Relaxed crystal structures

Y4Pd15Bi (P4/mmm), relaxed in r2SCAN:
{"group": "P4/mmm", "cell": {"a": 4.093, "c": 20.525}, "sites": [["Y", "2g", 0, 0, 0.2013], ["Y", "2g", 0, 0, 0.4002], ["Pd", "1c", 0.5, 0.5, 0], ["Pd", "2e", 0, 0.5, 0.5], ["Pd", "2h", 0.5, 0.5, 0.1977], ["Pd", "2h", 0.5, 0.5, 0.3999], ["Pd", "4i", 0, 0.5, 0.0992], ["Pd", "4i", 0, 0.5, 0.2996], ["Bi", "1a", 0, 0, 0]]}

Pd15Cu4Cd (P4/mmm), relaxed in r2SCAN:
{"group": "P4/mmm", "cell": {"a": 3.873, "c": 19.302}, "sites": [["Pd", "1a", 0, 0, 0], ["Pd", "2e", 0, 0.5, 0.5], ["Pd", "2g", 0, 0, 0.206], ["Pd", "2g", 0, 0, 0.4019], ["Pd", "4i", 0, 0.5, 0.1076], ["Pd", "4i", 0, 0.5, 0.3039], ["Cu", "2h", 0.5, 0.5, 0.2055], ["Cu", "2h", 0.5, 0.5, 0.4019], ["Cd", "1c", 0.5, 0.5, 0]]}

Pd15Cu4Cd (P4/mmm), relaxed in r2SCANh:
{"group": "P4/mmm", "cell": {"a": 3.871, "c": 19.306}, "sites": [["Pd", "1a", 0, 0, 0], ["Pd", "2e", 0, 0.5, 0.5], ["Pd", "2g", 0, 0, 0.2056], ["Pd", "2g", 0, 0, 0.4018], ["Pd", "4i", 0, 0.5, 0.1073], ["Pd", "4i", 0, 0.5, 0.3036], ["Cu", "2h", 0.5, 0.5, 0.2052], ["Cu", "2h", 0.5, 0.5, 0.4018], ["Cd", "1c", 0.5, 0.5, 0]]}

Th4Pd15Cd (P4/mmm), relaxed in r2SCAN:
{"group": "P4/mmm", "cell": {"a": 4.176, "c": 20.598}, "sites": [["Th", "2g", 0, 0, 0.1892], ["Th", "2g", 0, 0, 0.3967], ["Pd", "1c", 0.5, 0.5, 0], ["Pd", "2e", 0, 0.5, 0.5], ["Pd", "2h", 0.5, 0.5, 0.1972], ["Pd", "2h", 0.5, 0.5, 0.3993], ["Pd", "4i", 0, 0.5, 0.095], ["Pd", "4i", 0, 0.5, 0.2972], ["Cd", "1a", 0, 0, 0]]}

DyPd15Sn4 (P4/mmm), relaxed in r2SCAN:
{"group": "P4/mmm", "cell": {"a": 4.027, "c": 20.041}, "sites": [["Dy", "1a", 0, 0, 0], ["Pd", "1c", 0.5, 0.5, 0], ["Pd", "2e", 0, 0.5, 0.5], ["Pd", "2h", 0.5, 0.5, 0.2029], ["Pd", "2h", 0.5, 0.5, 0.4007], ["Pd", "4i", 0, 0.5, 0.1043], ["Pd", "4i", 0, 0.5, 0.3015], ["Sn", "2g", 0, 0, 0.2026], ["Sn", "2g", 0, 0, 0.4009]]}

ScPd15Pb4 (P4/mmm), relaxed in r2SCAN:
{"group": "P4/mmm", "cell": {"a": 4.058, "c": 20.262}, "sites": [["Sc", "1a", 0, 0, 0], ["Pd", "1c", 0.5, 0.5, 0], ["Pd", "2e", 0, 0.5, 0.5], ["Pd", "2h", 0.5, 0.5, 0.1974], ["Pd", "2h", 0.5, 0.5, 0.3989], ["Pd", "4i", 0, 0.5, 0.0956], ["Pd", "4i", 0, 0.5, 0.298], ["Pb", "2g", 0, 0, 0.1972], ["Pb", "2g", 0, 0, 0.3991]]}
